Relaxed structures: amorphous Zr55Cu25Al20

A learned potential made each cell by melting and quenching, and DFT then relaxed it at 0 K.

A cell of the glass, with its volume free (Al20Cu24Zr54), relaxed in r2SCAN:
98
Lattice="12.2956 0 0 0 12.2956 0 0 0 12.2956" pbc="T T T"
Al 5.796 1.5 0.019
Zr 10.381 3.066 0.043
Al 7.36 11.551 0.342
Zr 2.897 12.022 0.362
Zr 6.467 4.513 0.527
Zr 2.143 6.025 0.625
Zr 0.004 0.482 0.808
Cu 8.066 1.767 0.779
Al 0.794 3.255 0.829
Al 0.139 8.757 0.931
Zr 9.962 10.504 1.071
Zr 11.401 5.999 1.181
Cu 4.642 9.9 1.218
Cu 4.666 7.36 1.368
Al 8.287 6.923 1.483
Cu 2.514 8.774 1.767
Cu 4.161 4.688 1.984
Cu 10.095 1.274 2.079
Zr 5.179 12.137 2.411
Cu 11.231 3.417 2.576
Zr 2.923 1.797 2.664
Zr 6.192 2.851 2.719
Zr 7.303 9.482 2.795
Zr 1.265 10.929 2.81
Zr 8.814 4.404 3.022
Zr 10.217 8.289 3.058
Zr 7.968 0.193 3.206
Zr 1.408 4.52 3.207
Al 3.314 6.552 3.232
Al 0.162 1.493 3.398
Zr 6.191 6.335 3.421
Cu 10.857 11.574 3.419
Zr 0.868 7.691 3.65
Zr 4.214 9.156 3.802
Al 11.155 5.671 4.138
Al 4.106 4.154 4.48
Cu 11.776 9.615 4.918
Al 3.341 11.776 4.867
Zr 10.081 1.449 4.993
Cu 7.8 2.573 4.996
Cu 11.838 3.416 4.985
Zr 5.227 1.513 5.102
Al 8.658 6.768 5.081
Al 6.172 10.954 5.071
Zr 2.115 2.114 5.312
Cu 1.855 9.964 5.326
Zr 9.127 10.274 5.307
Zr 0.017 12.015 5.741
Cu 11.004 7.526 5.789
Zr 6.604 4.672 5.954
Zr 3.859 6.616 5.951
Cu 7.646 0.311 6.246
Zr 1.15 5.166 6.204
Zr 6.42 8.216 6.207
Cu 1.438 7.845 6.318
Zr 10.071 4.739 6.732
Al 3.761 9.486 6.772
Cu 8.919 2.272 7.258
Zr 3.688 3.319 7.328
Al 6.472 2.209 7.441
Zr 12.274 2.35 7.447
Cu 7.461 10.412 7.477
Zr 2.267 0.053 7.567
Cu 7.876 6.323 7.659
Zr 0.271 9.698 7.809
Zr 5.25 11.941 7.811
Al 11.884 6.89 7.922
Zr 9.784 12 7.918
Zr 9.435 8.358 8.12
Al 5.266 5.735 8.339
Al 7.944 4.048 8.606
Cu 0.327 4.711 8.747
Zr 2.572 7.197 8.73
Cu 12.133 12.208 8.856
Zr 5.374 8.617 9.187
Al 2.942 10.194 9.176
Al 10.102 2.415 9.39
Zr 2.657 4.277 9.845
Cu 10.714 10.1 9.809
Zr 7.499 0.954 9.85
Al 3.415 1.352 9.853
Zr 10.363 5.3 9.925
Zr 5.56 3.301 9.966
Zr 7.913 10.246 10.116
Zr 7.51 6.408 10.292
Zr 0.535 1.98 10.535
Zr 0.339 7.494 10.641
Cu 8.203 3.416 10.935
Zr 5.01 11.398 10.868
Zr 0.66 10.74 11.008
Zr 4.628 6.156 11.123
Zr 10.048 0.155 11.177
Cu 0.375 4.716 11.234
Zr 9.874 8.14 11.454
Zr 3.162 8.76 11.498
Zr 6.497 8.61 12.174
Zr 3.454 2.936 12.289
Cu 9.06 5.331 12.284

A cell of the glass, with its volume free (Al20Cu26Zr56), relaxed in r2SCAN:
102
Lattice="12.4386 0 0 0 12.4386 0 0 0 12.4386" pbc="T T T"
Al 5.334 9.79 0.09
Zr 1.725 3.981 0.269
Cu 11.416 5.242 0.422
Al 1.053 8.58 0.365
Al 3.227 1.616 0.541
Zr 2.689 11.212 0.835
Cu 7.04 1.865 0.925
Zr 8.682 6.326 0.923
Zr 9.351 3.172 0.988
Zr 9.729 10.33 1.048
Zr 5.745 6.895 1.135
Al 7.097 11.798 1.106
Cu 7.313 9.115 1.368
Cu 3.803 5.303 1.697
Al 12.061 2.9 1.772
Al 11.354 7.572 1.904
Cu 11.326 0.187 2.031
Zr 1.304 6.138 1.971
Cu 5.857 3.829 2.317
Zr 3.225 8.495 2.326
Cu 5.112 10.712 2.316
Cu 8.92 0.556 2.366
Zr 5.094 0.946 2.544
Zr 0.301 10.17 2.661
Zr 1.585 0.86 2.907
Zr 10.545 5.003 3.11
Cu 7.768 10.784 3.135
Cu 7.98 2.772 3.194
Zr 9.156 8.291 3.407
Zr 3.376 3.473 3.505
Zr 7.431 5.609 3.464
Cu 0.679 4.11 3.652
Zr 6.175 8.716 3.809
Zr 2.898 10.708 4.229
Zr 10.294 11.13 4.247
Zr 10.863 1.884 4.325
Zr 4.546 6.313 4.264
Zr 0.293 7.276 4.395
Al 5.895 2.786 4.703
Cu 5.657 11.289 4.697
Zr 7.695 0.517 4.753
Cu 9.719 6.278 5.169
Zr 3.834 0.842 5.328
Al 1.391 2.528 5.383
Cu 7.954 10.082 5.509
Al 2.138 5.364 5.593
Cu 0.518 9.644 5.566
Zr 8.749 3.64 5.654
Zr 0.376 12.276 5.718
Al 2.741 8.128 5.763
Cu 6.108 4.786 5.907
Zr 11.753 4.744 6.008
Zr 7.358 7.181 6.174
Zr 10.395 8.602 6.159
Zr 5.085 9.461 6.661
Zr 9.747 0.099 7.043
Cu 6.819 11.745 6.973
Zr 3.884 3.424 7.066
Al 4.465 6.298 7.103
Zr 6.956 2.057 7.445
Zr 0.529 7.431 7.443
Zr 11.94 2.325 7.52
Cu 9.541 5.729 7.496
Zr 2.357 10.534 7.613
Al 2.102 1.148 7.662
Al 11.769 10.409 7.769
Zr 4.693 0.22 8.228
Zr 7.96 9.654 8.16
Al 1.487 4.656 8.344
Al 9.458 3.452 8.463
Zr 6.856 4.814 8.466
Cu 11.535 4.963 8.754
Al 5.89 7.648 8.832
Cu 8.172 7.007 8.956
Zr 2.943 7.817 9.047
Zr 10.649 7.784 8.985
Zr 0.014 0.192 9.428
Cu 9.797 1.234 9.438
Al 7.585 12.362 9.409
Al 5.149 2.722 9.588
Zr 5.004 10.215 9.714
Zr 3.912 5.302 9.908
Zr 0.773 9.608 10.148
Zr 2.37 2.453 10.221
Zr 10.074 10.767 10.2
Al 2.732 11.926 10.327
Zr 7.82 2.785 10.73
Zr 9.603 5.39 10.715
Zr 0.549 6.266 10.726
Zr 11.535 3.041 10.84
Cu 6.721 5.708 11.067
Cu 4.997 7.659 11.067
Zr 7.752 8.281 11.205
Cu 7.496 10.906 11.344
Zr 5.413 0.467 11.465
Cu 3.125 9.174 11.552
Zr 10.805 8.16 11.743
Zr 9.505 0.548 12.099
Al 3.023 6.728 12.227
Zr 5.136 3.679 12.257
Cu 12.092 10.837 12.302
Zr 0.465 0.913 12.367

A cell of the glass, with its volume free (Al20Cu24Zr54), relaxed in r2SCAN:
98
Lattice="12.2783 0 0 0 12.2783 0 0 0 12.2783" pbc="T T T"
Zr 9.322 1.716 0.417
Al 11.724 3.502 0.445
Cu 5.586 10.301 0.469
Al 0.034 0.938 0.619
Cu 2.134 4.892 0.709
Cu 11.142 5.974 1.022
Al 6.377 1.949 1.137
Al 4.549 0.034 1.214
Cu 4.813 3.906 1.243
Cu 7.511 4.054 1.203
Zr 3.332 9.201 1.181
Zr 0.118 10.408 1.199
Zr 1.041 7.465 1.274
Zr 2.447 2.38 1.395
Zr 8.563 6.911 1.536
Al 3.86 6.274 1.827
Zr 7.479 11.673 1.986
Cu 10.417 12.161 1.974
Zr 6.227 8.389 2.344
Al 0.461 4.75 2.48
Zr 9.599 9.564 2.458
Zr 9.817 4.584 2.879
Zr 2.167 12.255 2.957
Zr 11.584 2.131 3.087
Zr 6.277 5.229 3.176
Zr 8.214 2.142 3.394
Zr 4.916 1.693 3.605
Zr 11.297 7.365 3.624
Zr 3.031 4.186 3.72
Al 1.615 9.334 3.679
Zr 4.745 10.653 3.676
Cu 1.686 6.544 3.782
Cu 9.323 12.08 4.165
Zr 4.082 7.342 4.378
Zr 8.333 7.343 4.427
Zr 11.877 11.659 4.421
Cu 7.835 10.123 4.536
Cu 6.785 12.251 4.586
Zr 1.309 1.932 5.234
Cu 5.353 3.865 5.305
Zr 0.093 4.734 5.27
Cu 10.325 2.048 5.377
Cu 6.057 8.807 5.435
Zr 8.38 4.176 5.576
Zr 10.608 9.421 5.698
Cu 3.711 9.34 5.922
Zr 2.155 11.323 5.905
Al 6.795 1.863 6.046
Zr 1.184 7.745 6.213
Zr 3.935 1.703 6.524
Zr 6.442 6.271 6.603
Zr 3.032 4.924 6.674
Zr 10.038 6.626 6.78
Zr 5.404 11.279 6.826
Zr 8.723 11.785 6.76
Al 8.033 8.888 7.009
Cu 3.875 7.387 7.215
Al 10.674 3.759 7.293
Zr 11.495 0.803 7.446
Cu 9.002 2.052 7.709
Cu 5.676 3.723 7.694
Al 1.101 3.008 7.893
Al 0.294 5.523 7.988
Cu 5.678 8.703 7.992
Zr 0.225 10.205 7.994
Al 3.116 9.758 8.323
Zr 1.962 0.32 8.611
Zr 8.077 4.549 8.637
Zr 6.569 1.192 8.676
Cu 12 7.725 8.894
Al 2.227 7.169 8.961
Al 7.115 10.502 9.067
Al 4.01 2.718 9.245
Zr 9.905 9.663 9.201
Zr 4.94 5.811 9.267
Cu 2.308 4.646 9.359
Al 10.318 6.107 9.546
Cu 9.225 0.09 9.568
Zr 7.724 7.42 9.663
Zr 4.508 11.873 9.924
Zr 11.037 2.879 10.001
Cu 8.498 2.319 10.234
Zr 11.807 11.899 10.426
Zr 4.922 8.863 10.558
Zr 1.617 2.421 10.922
Zr 1.311 9.103 10.858
Zr 6.335 3.499 10.994
Zr 0.433 5.712 11.008
Cu 3.745 4.284 11.312
Zr 7 12.227 11.397
Al 3.121 6.811 11.54
Cu 4.367 1.765 11.666
Zr 9.26 4.815 11.743
Zr 10.643 8.148 11.791
Zr 2.251 11.82 11.837
Zr 6.054 6.408 12.134
Al 7.707 9.169 12.061
Al 9.645 11.008 12.093

A cell of the glass, with its volume free (Al20Cu26Zr56), relaxed in r2SCAN:
102
Lattice="12.4324 0 0 0 12.4324 0 0 0 12.4324" pbc="T T T"
Al 9.878 1.506 0.279
Cu 11.367 6.38 0.33
Zr 3.636 1.181 0.428
Zr 1.817 3.82 0.708
Cu 1.332 6.8 0.705
Zr 6.094 10.333 0.7
Zr 12.402 9.156 0.897
Zr 6.697 1.459 0.998
Zr 4.86 3.988 0.988
Cu 9.812 9.768 0.987
Cu 8.503 11.769 1.03
Cu 7.047 5.466 1.146
Cu 5.351 7.405 1.394
Al 1.691 11.469 1.486
Zr 11.4 11.998 1.692
Zr 9.569 4.515 1.818
Zr 7.905 8.089 1.847
Zr 2.974 8.695 2.125
Al 11.593 2.405 2.231
Cu 3.135 5.932 2.164
Zr 0.146 5.155 2.592
Zr 10.537 7.594 2.785
Zr 8.957 1.292 2.945
Zr 4.047 11.557 2.966
Zr 1.618 1.302 3.104
Al 7.132 3.632 3.05
Zr 4.75 2.089 3.402
Al 5.728 9.033 3.362
Cu 8.302 5.83 3.604
Zr 6.828 11.69 3.63
Al 2.628 4.064 3.736
Zr 5.652 6.058 3.704
Zr 9.601 10.445 3.662
Zr 0.487 10.435 3.818
Zr 0.83 7.606 4.269
Al 11.257 0.417 4.373
Cu 3.258 6.272 4.649
Zr 9.459 3.375 4.857
Zr 10.714 5.904 5.042
Zr 8.009 8.018 5.099
Zr 3.534 9.135 5.1
Zr 12.333 3.041 5.172
Cu 8.826 0.038 5.333
Al 2.421 11.663 5.383
Zr 6.887 2.053 5.608
Cu 1.113 5.228 5.574
Al 10.942 8.701 5.65
Zr 2.691 2.122 5.831
Al 4.858 12.412 5.779
Al 4.594 4.273 5.892
Al 6.236 10.002 6.048
Cu 0.461 0.362 6.148
Zr 7.378 5.044 6.278
Cu 11.03 11.118 6.266
Cu 8.693 10.321 6.504
Al 2.36 7.134 6.618
Zr 5.292 7.1 6.774
Zr 10.291 1.284 7.051
Zr 1.007 9.666 7.072
Cu 9.493 7.055 7.249
Zr 10.542 4.223 7.672
Zr 7.036 12.253 7.69
Cu 2.469 12.421 7.682
Zr 12.289 6.811 7.776
Zr 2.398 4.633 7.932
Zr 4.274 10.473 7.963
Zr 4.612 1.919 8.098
Zr 0.754 2.19 8.306
Zr 10.368 9.363 8.43
Zr 7.778 2.889 8.547
Al 5.31 4.792 8.694
Cu 9.509 11.821 8.702
Zr 7.075 9.347 8.918
Zr 0.051 11.822 8.909
Zr 3.044 7.646 9.13
Zr 8.016 6.15 9.19
Cu 5.562 7.136 9.592
Cu 2.45 10.341 9.77
Zr 10.644 1.934 9.971
Al 2.642 0.432 10.098
Zr 10.867 5.69 10.224
Zr 0.233 8.707 10.183
Cu 0.422 3.771 10.305
Zr 5.384 11.968 10.398
Zr 3.197 3.478 10.635
Zr 8.061 0.523 10.725
Al 1.309 5.956 10.685
Cu 4.735 9.201 10.738
Al 5.859 2.466 10.885
Cu 6.1 5.009 11.056
Zr 9.703 8.286 11.205
Zr 10.74 11.176 11.19
Cu 7.986 10.274 11.355
Zr 8.487 3.617 11.454
Al 6.779 7.675 11.608
Cu 1.015 11.032 11.607
Cu 2.376 8.629 11.759
Zr 0.543 1.218 11.939
Zr 3.903 6.436 11.9
Cu 8.829 6.137 12.142
Al 3.471 10.76 12.18
Al 11.416 3.723 12.285

A cell of the glass, with its volume free (Al20Cu24Zr54), relaxed in r2SCAN:
98
Lattice="12.3034 0 0 0 12.3034 0 0 0 12.3034" pbc="T T T"
Zr 8.382 7.178 0.261
Zr 4.834 5.654 0.397
Zr 10.723 2.363 0.84
Cu 9.984 4.937 0.763
Zr 1.858 2.293 0.896
Zr 11.05 8.962 0.943
Al 10.489 11.781 0.877
Zr 1.657 7.362 0.969
Cu 0.292 4.557 1.241
Zr 1.228 10.596 1.414
Zr 7.642 3.792 1.511
Zr 6.17 11.845 1.535
Cu 2.686 4.713 1.723
Al 3.969 10.034 1.816
Cu 8.549 10.474 1.86
Cu 4.196 7.509 2.133
Al 11.257 6.362 2.283
Al 6.577 6.588 2.397
Cu 6.43 9.136 2.582
Al 5.839 2.133 2.747
Zr 3.426 0.571 2.873
Zr 12.238 0.673 2.876
Zr 8.873 0.996 2.915
Cu 8.941 5.531 2.922
Zr 9.043 8.205 3.168
Cu 2.534 8.703 3.398
Zr 4.661 4.511 3.522
Al 10.514 10.752 3.452
Zr 10.885 3.47 3.569
Al 1.97 3.175 3.748
Zr 1.5 6.018 3.91
Zr 12.206 8.535 3.897
Al 1.856 10.874 4.269
Cu 6.087 0.466 4.37
Zr 4.765 10.398 4.485
Cu 7.224 6.06 4.647
Zr 7.883 10.905 4.587
Zr 7.536 3.393 4.717
Zr 4.57 7.202 4.759
Cu 7.013 8.466 4.979
Zr 9.967 5.769 5.393
Zr 10.684 0.656 5.505
Zr 1.314 1.107 5.529
Cu 12.106 10.717 5.604
Zr 4.411 2.141 5.74
Cu 8.125 1.077 5.799
Zr 9.826 8.911 5.969
Zr 2.334 8.691 6.184
Zr 0.191 3.923 6.287
Zr 2.849 4.904 6.295
Al 0.107 6.911 6.322
Zr 5.695 5.059 6.697
Al 7.733 7.136 6.913
Zr 3.395 11.686 6.898
Zr 9.721 3.052 6.951
Zr 6.384 11.894 7.037
Zr 5.452 9.093 7.075
Cu 10.109 11.32 7.445
Al 6.776 2.426 7.458
Cu 0.788 11.717 7.604
Al 2.295 2.237 7.893
Al 3.914 6.964 8.012
Zr 12.097 9.355 7.986
Zr 10.325 6.947 8.317
Zr 7.957 4.742 8.498
Zr 8.306 9.526 8.62
Zr 11.76 1.501 8.651
Al 11.367 4.427 8.888
Zr 1.26 6.699 8.988
Zr 8.389 0.496 9.093
Zr 4.734 1.282 9.094
Cu 1.502 4.089 9.144
Zr 2.825 9.573 9.182
Cu 2.306 0.029 9.369
Zr 4.427 4.437 9.474
Zr 6.386 7.183 9.627
Zr 5.587 10.535 9.692
Al 10.557 10.869 9.917
Cu 6.857 2.59 10.11
Cu 2.501 2.209 10.527
Cu 9.167 5.931 10.516
Zr 9.5 3.266 10.685
Al 3.59 7.212 10.707
Cu 9.986 8.407 10.661
Zr 0.396 9.023 10.946
Cu 10.129 0.659 11.047
Al 0.161 3.118 11.039
Cu 6.189 0.298 11.187
Al 6.934 4.782 11.186
Zr 0.395 0.089 11.36
Zr 11.7 6.047 11.393
Al 2.274 4.829 11.475
Zr 8.197 10.5 11.573
Cu 3.068 9.365 11.895
Zr 3.548 12.031 11.868
Zr 4.99 2.58 12.221
Al 8.067 1.279 12.266
Zr 5.703 8.693 12.27

A cell of the glass, with its volume free (Al20Cu26Zr56), relaxed in r2SCAN:
102
Lattice="12.436 0 0 0 12.436 0 0 0 12.436" pbc="T T T"
Zr 9.372 4.854 0.011
Cu 8.282 2.318 0.117
Zr 11.811 2.676 0.067
Zr 4.021 8.469 0.124
Zr 0.524 12.189 0.105
Zr 11.207 9.598 0.349
Zr 5.789 11.255 0.639
Cu 6.645 8.786 0.718
Zr 11.964 6.308 0.77
Zr 9.942 0.131 1.027
Al 2.995 11.111 1.202
Zr 2.48 1.456 1.435
Al 8.422 10.315 1.53
Al 6.749 3.996 1.57
Zr 9.006 7.392 1.566
Cu 7.344 0.866 1.787
Al 5.857 6.655 1.838
Cu 3.999 3.47 1.86
Zr 1.355 8.903 2.101
Zr 2.916 6.371 2.177
Zr 9.674 2.907 2.419
Zr 0.825 4.027 2.528
Al 12.164 1.311 2.585
Al 11.942 11.151 2.647
Cu 11.331 8.142 2.76
Al 10.694 5.382 3.091
Zr 4.625 0.729 3.222
Zr 4.241 9.561 3.185
Zr 7.179 8.562 3.415
Cu 0.443 6.497 3.635
Zr 6.895 11.582 3.791
Zr 7.893 5.476 3.86
Zr 1.996 11.798 3.873
Zr 7.031 2.397 4.043
Zr 9.805 10.009 3.953
Zr 4.819 4.612 4.052
Zr 9.818 0.594 4.288
Al 2.503 2.332 4.259
Cu 4.914 7.211 4.359
Cu 0.078 9.467 4.593
Cu 2.141 4.796 4.857
Zr 10.395 7.229 5.166
Zr 2.34 7.533 5.192
Zr 12.295 2.476 5.278
Zr 9.631 3.699 5.333
Cu 5.925 9.451 5.497
Al 12.107 11.832 5.541
Cu 3.957 10.889 5.71
Cu 8.277 8.358 5.893
Cu 4.078 2.825 6.037
Cu 12.386 5.415 5.951
Al 6.493 6.779 6.095
Zr 8.107 10.986 6.159
Al 8 1.404 6.507
Cu 12.403 7.985 6.601
Zr 5.325 0.539 6.708
Zr 2.071 0.652 6.836
Zr 6.496 3.905 6.846
Cu 8.683 5.869 6.85
Zr 1.623 10.056 6.938
Zr 4.056 5.511 7.1
Zr 1.771 3.641 7.284
Zr 10.602 9.94 7.257
Zr 4.389 8.495 7.378
Zr 10.642 1.065 7.502
Cu 8.987 3.274 7.833
Al 11.337 3.99 7.832
Cu 6.004 10.583 7.751
Al 10.882 6.737 8.133
Zr 1.548 6.805 8.24
Cu 12.398 11.7 8.165
Cu 3.749 11.25 8.439
Cu 6.271 6.663 8.532
Zr 8.281 8.377 8.556
Zr 8.256 11.689 8.808
Zr 3.889 2.255 9.015
Zr 7.051 2.122 9.285
Zr 8.735 5.198 9.455
Al 5.553 4.579 9.575
Zr 0.587 1.947 9.656
Cu 2.822 4.782 9.667
Al 2.763 9.143 9.699
Zr 12.189 8.91 9.82
Al 1.639 11.628 9.788
Al 4.198 6.925 9.914
Al 5.406 12.387 9.998
Zr 5.802 9.505 10.213
Zr 9.874 2.356 10.341
Zr 12.033 5.051 10.391
Zr 10.881 11.904 10.402
Al 10.085 7.234 11.093
Cu 2.949 0.891 11.216
Zr 8.736 9.726 11.213
Cu 3.678 11.032 11.21
Zr 6.966 6.892 11.262
Al 7.825 0.157 11.429
Cu 7.011 4.02 11.431
Zr 1.783 6.974 11.64
Cu 1.518 9.804 11.769
Zr 2.069 3.742 11.926
Zr 4.532 5.074 12.242
Zr 5.402 1.892 12.316
